Relaxed point defects in Y2Zr2O7 (Fd-3m)

Each is one defect in a periodic cell, named by the atoms that it adds and removes. Nearby atoms may have rearranged, and its site needn't be the most stable one. Unless it was free, the lattice is the bulk crystal's, which may come from another functional.

Y in place of one Zr atom (O56Y17Zr15, charge +1), loosely relaxed in r2SCAN:
88
Lattice="0 10.4929 0 -10.4929 0 0 0 0 10.4929" pbc="T T T"
Y -2.46 8.031 0.09
Y -10.484 0.007 0.22
Y -5.393 5.098 0.215
O -1.656 1.382 1.129
O -1.481 4.103 1.088
O -9.108 8.836 1.13
O -6.387 9.01 1.088
O -6.254 1.109 1.208
O -9.383 4.237 1.206
O -3.846 6.644 1.185
O -0.756 6.621 1.276
O -3.87 9.734 1.277
O -4.087 3.48 1.403
O -7.013 6.404 1.402
O -9.202 1.288 1.488
O -6.75 3.741 1.633
O -1.237 9.253 1.765
Zr -5.481 2.381 2.525
Y -0.21 2.739 2.489
Zr -8.111 5.011 2.524
Y -7.752 10.281 2.49
Y -2.426 5.534 2.577
Y -4.956 8.063 2.578
Zr -2.586 0.092 2.658
Zr -10.399 7.904 2.657
O -3.926 1.469 3.581
O -9.023 6.563 3.581
O -6.876 1.408 3.838
O -9.081 3.614 3.839
O -1.513 3.995 3.879
O -1.296 7.077 3.906
O -6.496 8.975 3.878
O -3.417 9.197 3.907
O -1.115 0.983 4.021
O -9.507 9.376 4.02
O -3.976 6.513 4.128
O -5.698 3.751 4.166
O -6.738 4.801 4.163
Y -5.262 0.038 5.206
Y -10.451 5.23 5.208
Zr -7.626 2.863 5.34
Y -2.453 2.459 5.379
Zr -2.797 7.695 5.433
Y -8.031 8.035 5.378
Zr -0.023 10.467 5.572
Y -5.125 5.365 5.667
O -9.097 1.394 6.187
O -1.393 9.097 6.254
O -3.901 1.213 6.54
O -6.593 1.444 6.498
O -9.046 3.898 6.496
O -3.728 3.907 6.507
O -1.497 6.412 6.468
O -9.276 6.591 6.543
O -6.583 6.762 6.509
O -4.081 8.994 6.469
O -1.119 3.863 6.593
O -6.629 9.371 6.594
O -6.513 3.978 6.679
O -1.139 1.219 6.91
O -9.27 9.35 6.91
O -3.928 6.562 7.141
Zr -7.79 0.239 7.669
Zr -10.252 2.703 7.668
Zr -2.49 5.001 7.744
Zr -5.489 8 7.743
Y -0.172 7.725 7.803
Y -2.767 10.321 7.802
Y -5.195 2.655 7.932
Y -7.836 5.293 7.933
O -9.321 1.171 8.99
O -6.536 1.16 9.097
O -1.321 3.52 9.084
O -9.331 3.955 9.097
O -6.968 9.17 9.083
O -3.833 4.221 9.244
O -1.544 6.324 9.173
O -6.271 6.66 9.243
O -4.169 8.948 9.174
O -1.191 9.302 9.238
O -6.597 3.893 9.352
O -3.79 1.276 9.502
O -9.215 6.703 9.501
Zr -0.191 5.102 10.254
Zr -5.389 10.304 10.257
Y -7.931 2.56 10.439
Zr -2.769 2.842 10.462
Zr -7.651 7.722 10.463

Y in place of one Zr atom (O56Y17Zr15, charge -1), loosely relaxed in HSE06:
88
Lattice="0 10.4929 0 -10.4929 0 0 0 0 10.4929" pbc="T T T"
Y -0.002 0 -0.001
Y -7.869 2.63 0.004
O -1.304 3.927 0.924
O -6.567 9.189 0.929
O -9.18 1.312 1.311
O -6.17 1.315 1.318
O -1.682 1.312 1.31
O -3.942 3.558 1.281
O -9.177 4.318 1.318
O -6.945 6.544 1.276
O -3.939 6.559 1.265
O -0.931 6.569 1.299
O -9.182 8.819 1.309
O -3.925 9.563 1.299
O -6.543 3.949 1.74
O -1.312 9.181 1.675
Y -7.865 0.008 2.627
Zr -2.621 0 2.617
Y -10.478 2.629 2.627
Zr -5.215 2.633 2.629
Y -2.65 5.244 2.632
Zr -7.859 5.277 2.632
Y -5.243 7.851 2.641
Zr 0 7.873 2.619
O -3.937 1.289 3.562
O -9.209 6.549 3.554
O -1.299 0.929 3.922
O -4.15 3.891 3.883
O -1.277 3.934 3.927
O -6.604 6.344 3.883
O -1.277 6.942 3.946
O -9.559 9.194 3.92
O -6.562 9.216 3.932
O -3.563 9.213 3.942
O -6.539 1.737 3.951
O -8.765 3.953 3.952
O -3.887 6.605 4.144
O -9.174 1.32 4.316
Y -2.653 2.638 5.23
Y -5.246 5.247 5.244
Y -0.003 5.247 5.244
Y -7.856 7.849 5.244
Zr -2.634 7.86 5.209
Y -5.252 10.49 5.246
Zr 0.001 10.491 5.244
Zr -7.856 2.634 5.275
O -1.321 9.177 6.173
O -6.603 3.888 6.34
O -6.943 1.28 6.545
O -9.207 3.557 6.549
O -1.749 6.542 6.539
O -3.954 8.755 6.538
O -3.933 1.267 6.554
O -0.927 1.3 6.566
O -3.885 4.144 6.599
O -9.223 6.555 6.558
O -6.348 6.606 6.602
O -9.19 9.557 6.564
O -1.273 3.951 6.94
O -6.546 9.214 6.936
Y -7.852 5.236 7.841
Zr -7.874 0 7.871
Y -5.233 2.642 7.852
Zr -0.002 2.621 7.871
Zr -2.634 5.212 7.855
Zr -5.28 7.858 7.856
Y -0.008 7.864 7.864
Y -2.626 10.478 7.858
O -9.18 1.314 8.819
O -3.958 6.534 8.754
O -6.569 0.928 9.19
O -1.313 1.678 9.178
O -9.557 3.925 9.191
O -6.559 3.931 9.214
O -3.565 3.941 9.205
O -1.323 6.174 9.173
O -6.549 6.937 9.21
O -8.821 9.18 9.177
O -4.317 9.17 9.172
O -1.313 9.177 9.179
O -3.927 1.3 9.559
O -9.198 6.572 9.56
Zr -2.622 2.619 10.489
Zr -0.001 5.246 10.49
Y -5.252 5.254 10.482
Zr -7.875 7.873 10.49
Y -2.63 7.863 10.482
Zr -5.246 10.49 10.489

Y in place of one Zr atom (O56Y17Zr15, atomic moments summing to 0.9 μB), relaxed in HSE06:
88
Lattice="0 10.4929 0 -10.4929 0 0 0 0 10.4929" pbc="T T T"
Zr -5.256 0.023 0.03
Y -7.851 2.638 0.04
Zr -0.003 5.237 0.004
Y -2.57 7.886 0.055
O -1.303 3.921 0.924
O -6.568 9.189 0.92
O -9.188 1.315 1.302
O -6.188 1.329 1.326
O -1.67 1.306 1.295
O -3.938 3.565 1.285
O -9.182 4.308 1.329
O -6.939 6.551 1.305
O -3.938 6.567 1.26
O -0.947 6.567 1.298
O -9.181 8.816 1.31
O -3.935 9.568 1.325
O -6.547 3.952 1.707
O -1.32 9.175 1.651
Y -7.884 0.004 2.607
Zr -2.614 0.013 2.613
Y -0.006 2.631 2.61
Zr -5.214 2.661 2.631
Zr -7.858 5.262 2.644
Y -2.652 5.256 2.629
Y -5.274 7.845 2.624
Zr -0.01 7.87 2.608
O -3.93 1.311 3.54
O -9.224 6.544 3.537
O -1.284 0.946 3.905
O -4.183 3.931 3.89
O -1.287 3.942 3.913
O -6.623 6.33 3.905
O -1.286 6.96 3.948
O -9.568 9.182 3.92
O -6.571 9.233 3.904
O -6.504 1.765 3.97
O -8.741 3.946 3.978
O -3.541 9.254 3.966
O -3.9 6.638 4.135
O -9.145 1.309 4.334
Y -7.955 7.86 5.137
Y -5.195 0.032 5.158
Zr -0.003 0.016 5.239
Y -2.636 2.656 5.244
Y -0.012 5.239 5.233
Y -5.221 5.277 5.242
Zr -2.641 7.877 5.22
Zr -7.834 2.625 5.297
O -1.321 9.186 6.175
O -6.604 3.948 6.361
O -6.901 1.199 6.535
O -3.919 1.28 6.541
O -9.247 6.545 6.538
O -1.759 6.543 6.534
O -0.948 1.308 6.553
O -9.184 3.529 6.577
O -3.879 4.15 6.592
O -6.406 6.745 6.602
O -3.966 8.774 6.555
O -9.21 9.56 6.554
O -1.259 3.945 6.904
O -6.623 9.001 6.907
Y -2.594 0.014 7.849
Zr -2.603 5.194 7.848
Y -0.018 7.868 7.847
Y -5.219 2.648 7.851
Zr -0.005 2.61 7.863
Y -7.947 5.206 7.893
Zr -7.911 10.467 7.884
Zr -5.166 7.888 7.977
O -3.95 6.496 8.724
O -9.19 1.277 8.783
O -6.578 0.867 9.185
O -1.323 1.676 9.164
O -9.564 3.91 9.194
O -6.57 3.919 9.218
O -3.553 3.936 9.198
O -1.307 6.168 9.171
O -6.507 6.937 9.237
O -8.83 9.147 9.172
O -4.275 9.184 9.215
O -1.305 9.18 9.178
O -3.949 1.317 9.561
O -9.164 6.527 9.561
Zr -2.625 2.62 10.487
Y -5.253 5.242 10.488
Zr -7.863 7.858 10.492
Y -0.002 10.486 10.491

Y in place of one Zr atom (O56Y17Zr15, charge +1), loosely relaxed in HSE06:
88
Lattice="0 10.4929 0 -10.4929 0 0 0 0 10.4929" pbc="T T T"
Y -2.454 8.038 0.087
Y -10.484 0.008 0.232
Y -5.397 5.094 0.201
O -1.655 1.392 1.138
O -1.475 4.108 1.088
O -9.099 8.836 1.138
O -6.384 9.016 1.088
O -6.243 1.112 1.205
O -9.379 4.247 1.205
O -3.838 6.654 1.187
O -0.758 6.628 1.274
O -3.863 9.732 1.274
O -4.09 3.481 1.399
O -7.011 6.401 1.397
O -9.204 1.287 1.488
O -6.751 3.741 1.625
O -1.232 9.259 1.77
Zr -5.484 2.386 2.522
Y -0.205 2.745 2.491
Zr -8.106 5.008 2.521
Y -7.746 10.286 2.492
Y -2.415 5.538 2.577
Y -4.953 8.077 2.578
Zr -2.59 0.089 2.655
Zr -10.402 7.902 2.655
O -3.935 1.46 3.567
O -9.033 6.555 3.567
O -6.874 1.417 3.835
O -9.072 3.615 3.834
O -1.505 3.999 3.877
O -1.292 7.076 3.903
O -6.492 8.985 3.877
O -3.416 9.199 3.903
O -1.123 0.977 4.032
O -9.514 9.368 4.032
O -3.973 6.518 4.135
O -5.709 3.757 4.159
O -6.732 4.791 4.157
Y -5.265 0.035 5.22
Y -10.455 5.225 5.221
Zr -7.636 2.855 5.349
Y -2.454 2.463 5.383
Zr -2.791 7.699 5.431
Y -8.028 8.037 5.382
Zr -0.027 10.464 5.581
Y -5.133 5.358 5.667
O -9.103 1.388 6.193
O -1.396 9.095 6.255
O -3.899 1.211 6.536
O -6.606 1.44 6.502
O -9.051 3.884 6.502
O -3.729 3.909 6.51
O -1.502 6.411 6.467
O -9.279 6.592 6.536
O -6.581 6.762 6.51
O -4.079 8.988 6.468
O -1.124 3.862 6.602
O -6.629 9.367 6.602
O -6.519 3.973 6.673
O -1.139 1.217 6.909
O -9.274 9.351 6.909
O -3.936 6.554 7.132
Zr -7.788 0.228 7.673
Zr -10.263 2.703 7.673
Zr -2.495 5.004 7.743
Zr -5.487 7.996 7.743
Y -0.167 7.721 7.797
Y -2.769 10.324 7.797
Y -5.204 2.651 7.928
Y -7.841 5.287 7.927
O -9.321 1.17 8.986
O -6.53 1.151 9.092
O -1.324 3.522 9.087
O -9.34 3.961 9.092
O -6.968 9.167 9.086
O -3.828 4.216 9.246
O -1.532 6.317 9.167
O -6.275 6.663 9.246
O -4.173 8.959 9.168
O -1.188 9.302 9.243
O -6.6 3.891 9.343
O -3.785 1.285 9.505
O -9.206 6.706 9.505
Zr -0.186 5.105 10.262
Zr -5.386 10.305 10.262
Y -7.93 2.562 10.428
Zr -2.764 2.847 10.467
Zr -7.645 7.727 10.466

One Zr vacancy (O56Y16Zr15, charge -2), loosely relaxed in r2SCAN:
87
Lattice="0 10.4929 0 -10.4929 0 0 0 0 10.4929" pbc="T T T"
Zr -5.427 0.047 0.11
Zr -10.461 5.089 0.076
Y -5.243 5.268 0.1
Y -2.466 7.531 0.069
Y -7.767 2.74 0.25
Y -0.228 10.327 0.167
O -1.149 3.617 0.896
O -6.965 9.397 0.901
O -9.506 8.473 1.029
O -1.962 1.043 1.112
O -3.918 3.527 1.212
O -6.922 6.61 1.193
O -9.257 1.265 1.253
O -6.229 1.457 1.411
O -9.075 4.326 1.419
O -0.948 6.362 1.421
O -3.916 6.533 1.389
O -4.22 9.623 1.476
O -1.489 9.023 1.718
O -6.433 4.077 1.832
Y -7.762 0.246 2.721
Y -10.307 2.728 2.706
Zr -0.05 7.852 2.663
Zr -2.706 10.44 2.658
Zr -5.153 2.779 2.819
Y -2.66 5.297 2.832
Zr -7.688 5.368 2.813
Y -5.133 7.833 2.813
O -3.983 1.246 3.63
O -9.206 6.581 3.564
O -1.266 0.956 3.83
O -9.535 9.288 3.778
O -6.503 9.376 3.915
O -6.595 1.956 4.014
O -3.961 3.867 3.966
O -1.136 3.967 3.953
O -6.586 6.533 3.994
O -8.615 4 4.056
O -3.789 6.657 4.05
O -1.256 6.955 4.075
O -3.513 9.189 4.095
O -9.162 1.39 4.219
Y -7.95 7.985 5.029
Y -2.562 2.53 5.086
Y -10.402 5.382 5.225
Zr -10.394 0.125 5.318
Y -5.094 10.48 5.303
Zr -2.71 7.734 5.37
Zr -7.898 2.624 5.525
O -1.252 9.201 6.152
O -9.144 9.362 6.415
O -6.596 1.111 6.505
O -1.158 1.317 6.458
O -9.421 3.886 6.538
O -8.971 6.614 6.523
O -3.89 1.476 6.579
O -4.508 5.132 6.638
O -4.084 6.543 6.586
O -6.766 3.762 6.703
O -1.417 6.552 6.702
O -3.874 9.029 6.737
O -6.599 8.891 6.777
O -1.626 3.849 6.891
O -9.134 1.36 6.963
Zr -0.137 2.679 7.679
Y -10.391 7.949 7.723
Zr -7.78 10.388 7.655
Y -2.545 0.06 7.772
Zr -2.756 5.334 7.842
Zr -5.215 7.788 7.906
Y -5.388 2.521 7.986
Y -8.035 5.09 7.986
O -6.753 6.837 8.861
O -3.588 3.77 8.955
O -1.129 1.543 9.136
O -3.973 6.574 9.149
O -8.881 9.333 9.078
O -6.881 1.069 9.212
O -9.505 3.647 9.236
O -1.416 9.043 9.184
O -4.953 9.116 9.272
O -6.558 3.957 9.413
O -1.483 5.815 9.375
O -4.001 1.183 9.53
O -9.316 6.492 9.494
Zr -2.65 2.572 10.414
Zr -7.929 7.883 10.388

One Zr vacancy (O56Y16Zr15), loosely relaxed in r2SCAN:
87
Lattice="0 10.4929 0 -10.4929 0 0 0 0 10.4929" pbc="T T T"
Y -2.648 7.931 0.028
O -1.516 3.907 1.117
O -1.489 1.242 1.233
O -3.958 1.635 1.187
O -6.484 1.053 1.327
O -9.253 1.377 1.322
O -6.867 6.795 1.346
O -9.052 8.87 1.267
O -4.24 9.429 1.322
O -9.256 4.35 1.409
O -3.872 6.51 1.364
O -0.747 6.467 1.39
O -1.414 9.143 1.636
O -6.394 3.995 1.654
Zr -2.818 0.119 2.46
Zr -7.883 5.245 2.456
Zr -5.262 2.454 2.598
Y -0.203 2.529 2.578
Zr -10.485 7.947 2.561
Y -2.462 5.317 2.72
Y -5.053 7.903 2.742
Y -8.029 0.251 2.79
O -3.874 3.711 3.333
O -8.975 6.729 3.518
O -4.149 1.087 3.75
O -6.616 9.241 3.794
O -1.475 0.989 3.856
O -6.666 1.825 3.935
O -3.377 9.041 3.851
O -9.683 9.339 3.915
O -1.256 6.962 3.99
O -1.14 3.987 4.075
O -8.368 4.271 4.121
O -9.314 1.551 4.286
O -4.061 6.493 4.285
O -5.542 6.059 4.524
Y -2.808 2.57 5.074
Y -10.222 5.381 5.061
Zr -0.08 0.203 5.256
Y -8.076 8.213 5.255
Y -5.323 10.455 5.327
Zr -7.822 2.747 5.41
Zr -2.6 7.855 5.375
O -6.102 6.867 5.53
O -1.292 9.186 6.208
O -6.893 1.238 6.549
O -3.982 1.217 6.473
O -1.036 1.569 6.52
O -9.466 3.653 6.548
O -6.692 3.946 6.524
O -9.093 9.984 6.46
O -1.736 6.387 6.649
O -9.16 6.701 6.555
O -3.998 8.761 6.583
O -3.494 3.92 6.773
O -6.64 9.06 6.858
Y -2.599 0.018 7.81
Y -5.259 2.723 7.795
Y -7.966 5.128 7.933
Zr -10.455 2.561 8.046
Y -0.153 7.751 7.978
Zr -7.744 10.442 8.036
Zr -2.758 5.204 8.097
Zr -5.294 8.123 8.122
O -4.067 6.605 8.82
O -9.128 1.283 8.893
O -1.327 3.876 8.889
O -6.685 6.748 8.931
O -9.074 9.091 9.019
O -6.489 1.276 9.149
O -1.254 1.348 9.172
O -3.861 1.39 9.165
O -1.338 9.147 9.185
O -4.039 9.298 9.196
O -9.332 3.866 9.29
O -6.585 4 9.275
O -1.431 6.399 9.331
O -9.282 6.493 9.576
O -6.543 9.253 9.591
O -3.806 4.056 9.655
Zr -2.513 2.511 10.32
Zr -7.965 7.865 10.274
Zr -5.121 0.28 10.373
Zr -0.197 5.099 10.388
Y -5.382 5.421 10.423
Y -7.822 2.583 10.482
Y -0.001 10.429 10.482

One Zr vacancy (O56Y16Zr15, charge +2), loosely relaxed in r2SCAN:
87
Lattice="0 10.4929 0 -10.4929 0 0 0 0 10.4929" pbc="T T T"
Y -5.297 5.286 0.086
Y -2.567 7.91 0.061
O -1.273 3.73 1.118
O -3.505 1.319 1.232
O -3.938 3.816 1.155
O -6.308 1.063 1.288
O -9.278 1.393 1.348
O -0.882 6.542 1.274
O -6.826 6.747 1.327
O -8.989 8.816 1.268
O -4.205 9.308 1.294
O -9.252 4.56 1.39
O -3.846 6.564 1.515
O -1.31 9.333 1.646
O -6.539 3.883 1.743
Zr -5.072 2.484 2.448
Zr -7.841 5.252 2.539
Zr -10.452 7.914 2.522
Y -2.514 5.14 2.571
Zr -2.848 10.408 2.642
Y -10.319 2.832 2.739
Y -5.182 7.885 2.667
Y -7.992 0.259 2.777
O -9.015 6.72 3.555
O -4.094 1.14 3.742
O -4.008 3.766 3.689
O -1.394 0.946 3.759
O -6.656 9.251 3.793
O -6.598 1.854 3.902
O -1.31 6.953 3.902
O -9.702 9.296 3.913
O -8.7 4.058 3.972
O -3.588 9.003 4.041
O -1.185 3.971 4.079
O -6.318 6.195 4.18
O -4.096 6.384 4.188
O -9.248 1.444 4.365
O -5.144 5.621 4.685
Y -2.735 2.518 5.108
Y -10.296 5.393 5.145
Y -5.46 0.171 5.202
Y -8.086 8.18 5.216
Zr -0.061 0.144 5.258
Zr -7.808 2.767 5.373
Zr -2.529 7.713 5.361
O -1.482 9.207 6.218
O -3.974 1.145 6.498
O -7.023 1.207 6.501
O -6.666 3.98 6.468
O -1.379 6.305 6.524
O -8.993 6.653 6.541
O -9.141 9.733 6.5
O -0.99 1.502 6.614
O -9.44 3.631 6.602
O -3.403 4 6.648
O -3.881 7.176 6.797
O -6.392 9.009 6.776
Y -5.218 2.768 7.777
Zr -2.817 5.53 7.933
Y -0.02 7.809 7.915
Y -2.441 0.187 7.961
Y -7.967 5.075 7.96
Zr -7.652 10.374 8.013
Zr -10.451 2.587 8.133
Zr -5.213 7.968 8.197
O -9.079 1.223 8.855
O -1.35 3.973 8.856
O -6.643 6.684 8.896
O -8.963 9.075 9.048
O -3.944 9.345 8.999
O -6.419 1.194 9.092
O -3.869 4.098 9.127
O -3.85 1.487 9.201
O -1.403 6.472 9.186
O -1.223 9.191 9.186
O -9.304 3.824 9.346
O -6.55 3.94 9.302
O -4.018 6.656 9.301
O -1.204 1.449 9.51
O -9.252 6.484 9.515
O -6.448 9.183 9.638
Zr -4.996 0.206 10.342
Zr -2.679 2.832 10.268
Zr -0.175 5.132 10.323
Zr -7.883 7.793 10.27
Y -10.304 10.367 10.403
Y -7.746 2.526 10.453

One Zr vacancy (O56Y16Zr15, charge +4, atomic moments summing to 1.7 μB), loosely relaxed in r2SCAN:
87
Lattice="0 10.4929 0 -10.4929 0 0 0 0 10.4929" pbc="T T T"
Zr -0.084 5.235 0.033
Zr -7.892 7.91 0.003
Y -2.533 7.774 0.113
Y -0.101 10.449 0.136
O -6.545 9.261 0.8
O -1.361 3.921 0.997
O -9.203 1.316 1.231
O -3.917 9.519 1.186
O -1.781 1.272 1.29
O -6.155 1.371 1.261
O -4.022 3.525 1.259
O -6.61 3.997 1.355
O -0.941 6.551 1.352
O -9.199 8.752 1.363
O -3.915 6.542 1.471
O -6.913 6.689 1.482
O -9.345 4.323 1.594
O -1.321 9.161 1.787
Y -5.262 8.107 2.338
Y -7.773 0.072 2.446
Y -0.181 2.508 2.521
Zr -7.864 5.214 2.509
Y -2.59 5.085 2.583
Zr -2.728 10.486 2.633
Zr -5.433 2.87 2.749
Zr -0.021 7.827 2.678
O -4.07 1.298 3.485
O -9.12 6.474 3.704
O -4.062 3.942 3.847
O -6.682 9.124 3.787
O -1.398 0.922 3.888
O -6.642 1.468 3.863
O -7.075 4.004 3.898
O -1.155 3.907 3.981
O -1.53 6.857 3.955
O -3.716 9.058 4.012
O -9.746 9.209 4.008
O -5.044 6.399 4.188
O -9.319 1.616 4.328
O -6.195 6.413 4.646
Y -5.377 0.087 5.074
Y -2.728 2.579 5.072
Zr -7.797 2.638 5.216
Y -8.15 8.128 5.231
Zr -0.071 0.173 5.252
Zr -2.553 7.905 5.333
Y -0.1 5.348 5.43
O -1.581 9.405 6.19
O -9.126 3.739 6.424
O -6.246 4.002 6.364
O -3.934 1.153 6.484
O -6.836 1.391 6.489
O -0.986 1.487 6.534
O -3.942 7.069 6.549
O -9.246 9.66 6.546
O -3.662 4.018 6.572
O -6.284 5.312 6.557
O -1.378 6.738 6.63
O -9.096 6.686 6.672
O -6.493 9.026 6.738
O -1.291 4.183 7.13
Zr -7.821 0.015 7.821
Zr -10.486 2.73 7.84
Zr -2.76 5.568 7.787
Y -2.477 0.233 7.945
Y -5.08 2.589 7.885
Zr -5.218 7.842 7.946
Y -10.446 7.9 8.007
Y -8.075 5.27 8.1
O -9.054 1.427 8.508
O -4.369 9.365 8.825
O -6.659 6.924 9.046
O -6.523 0.962 9.12
O -6.519 3.908 9.076
O -3.522 4.049 9.138
O -1.217 1.747 9.208
O -1.357 6.216 9.231
O -3.965 6.655 9.15
O -8.761 9.248 9.193
O -1.325 9.207 9.246
O -9.514 3.944 9.283
O -3.88 1.375 9.468
O -9.235 6.578 9.664
Zr -5.208 0.119 10.424
Y -7.767 2.557 10.362
Zr -2.66 2.703 10.455
Y -5.158 5.155 10.478

One Zr vacancy (O56Y16Zr15, charge -1, atomic moments summing to 2.5 μB), relaxed in r2SCAN:
87
Lattice="0 10.4929 0 -10.4929 0 0 0 0 10.4929" pbc="T T T"
Zr -5.27 0.036 0.038
Y -7.855 2.64 0.038
Zr -10.455 5.219 0.037
Y -5.257 5.236 0.011
Y -2.613 7.882 0.042
Y -0.004 10.491 -0.001
O -1.287 3.9 0.941
O -6.588 9.2 0.944
O -3.93 6.56 1.249
O -9.183 1.308 1.31
O -1.698 1.299 1.3
O -3.949 3.588 1.252
O -6.901 6.54 1.251
O -0.932 6.577 1.272
O -9.188 8.797 1.303
O -3.913 9.558 1.273
O -6.153 1.348 1.354
O -9.138 4.337 1.351
O -1.312 9.177 1.653
O -6.513 3.977 1.774
Y -7.851 0.034 2.636
Y -10.448 2.639 2.645
Y -2.657 5.189 2.625
Y -5.301 7.83 2.628
Zr -0.01 7.863 2.614
Zr -2.627 10.479 2.615
Zr -5.179 2.724 2.725
Zr -7.765 5.312 2.727
O -3.948 1.249 3.592
O -9.242 6.539 3.588
O -1.285 0.939 3.901
O -4.014 3.895 3.895
O -1.223 3.927 3.927
O -6.597 6.476 3.897
O -1.365 6.938 3.901
O -3.56 9.121 3.899
O -9.55 9.202 3.902
O -6.566 9.267 3.927
O -6.511 1.774 3.981
O -8.72 3.975 3.977
O -3.916 6.566 4.03
O -9.139 1.351 4.34
Zr -10.455 0.033 5.222
Y -5.256 0.012 5.235
Y -2.655 2.625 5.189
Y -10.482 5.239 5.238
Y -7.867 7.833 5.189
Zr -7.767 2.723 5.313
Zr -2.619 7.871 5.264
O -1.328 9.166 6.132
O -6.905 1.249 6.544
O -9.244 3.59 6.541
O -6.594 3.896 6.477
O -1.72 6.516 6.517
O -3.972 8.775 6.519
O -3.93 1.253 6.56
O -0.932 1.271 6.578
O -3.92 4.03 6.571
O -9.241 6.562 6.563
O -6.459 6.572 6.57
O -9.22 9.559 6.58
O -1.372 3.897 6.933
O -6.593 9.122 6.933
Y -5.303 2.625 7.833
Y -7.866 5.19 7.834
Y -2.61 0.042 7.879
Zr -0.012 2.614 7.864
Zr -2.618 5.266 7.874
Y -10.449 7.88 7.885
Zr -5.226 7.874 7.873
Zr -7.878 10.478 7.866
O -9.191 1.301 8.799
O -3.973 6.518 8.772
O -3.558 3.901 9.125
O -6.591 6.935 9.123
O -6.592 0.938 9.206
O -1.314 1.655 9.178
O -9.549 3.901 9.202
O -1.322 6.13 9.163
O -8.838 9.177 9.18
O -4.362 9.164 9.166
O -1.319 9.175 9.175
O -6.566 3.925 9.269
O -3.915 1.273 9.561
O -9.216 6.575 9.562
Zr -2.628 2.614 10.481
Zr -7.876 7.862 10.482

One Zr vacancy (O56Y16Zr15, charge +1, atomic moments summing to 0.9 μB), loosely relaxed in r2SCAN:
87
Lattice="0 10.4929 0 -10.4929 0 0 0 0 10.4929" pbc="T T T"
Y -5.135 5.152 0.036
Zr -0.021 5.214 0.038
Y -2.552 7.736 0.075
Y -0.117 10.396 0.176
O -6.545 9.266 0.799
O -1.308 3.887 1
O -9.194 1.335 1.2
O -6.845 6.634 1.245
O -3.911 9.517 1.192
O -1.762 1.249 1.303
O -6.105 1.373 1.256
O -3.991 3.514 1.274
O -0.976 6.52 1.342
O -6.579 3.995 1.406
O -9.173 8.744 1.404
O -3.898 6.546 1.486
O -9.313 4.453 1.643
O -1.323 9.138 1.76
Y -7.685 0.144 2.397
Y -5.31 8.055 2.397
Y -0.146 2.522 2.546
Y -2.587 5.079 2.594
Zr -7.721 5.309 2.567
Zr -2.728 10.465 2.647
Zr -0.026 7.764 2.656
Zr -5.41 2.882 2.782
O -4.048 1.279 3.496
O -6.102 6.411 3.728
O -9.126 6.488 3.693
O -4.055 3.955 3.83
O -6.749 9.205 3.77
O -1.386 0.936 3.884
O -6.602 1.472 3.865
O -7.135 3.936 3.887
O -1.56 6.787 3.928
O -1.146 3.896 4.004
O -3.724 9.028 4.002
O -10.037 9.055 4.14
O -9.279 1.541 4.29
Y -5.388 0.068 5.092
Y -2.775 2.608 5.109
O -6.329 6.716 5.065
Y -8.154 8.098 5.208
Zr -0.08 0.186 5.278
Zr -7.76 2.636 5.253
Zr -2.506 7.903 5.319
Y -0.065 5.347 5.441
O -1.636 9.449 6.224
O -9.184 3.708 6.325
O -3.946 1.132 6.485
O -6.811 1.326 6.469
O -1.016 1.533 6.541
O -6.466 3.899 6.53
O -3.886 7.077 6.49
O -9.215 9.7 6.524
O -3.588 3.966 6.638
O -1.351 6.758 6.601
O -6.084 5.278 6.654
O -9.075 6.67 6.678
O -6.457 9.085 6.732
O -1.057 4.333 7.264
Zr -2.77 5.449 7.721
Zr -7.79 0.006 7.804
Y -5.013 2.731 7.816
Zr -10.466 2.759 7.846
Y -2.479 0.245 7.942
Zr -5.206 7.801 7.851
Y -7.922 5.216 7.961
Y -10.469 7.805 8.059
O -8.944 1.519 8.401
O -4.367 9.325 8.807
O -6.726 7.028 8.912
O -4.009 6.623 9.111
O -6.532 0.926 9.152
O -1.171 1.734 9.224
O -6.448 3.936 9.182
O -3.473 4.062 9.214
O -1.348 6.244 9.247
O -1.337 9.206 9.244
O -8.827 9.299 9.212
O -9.424 3.93 9.308
O -3.859 1.371 9.471
O -9.232 6.592 9.663
Y -7.728 2.574 10.334
Zr -5.177 0.09 10.396
Zr -7.883 7.924 10.444
Zr -2.636 2.689 10.476
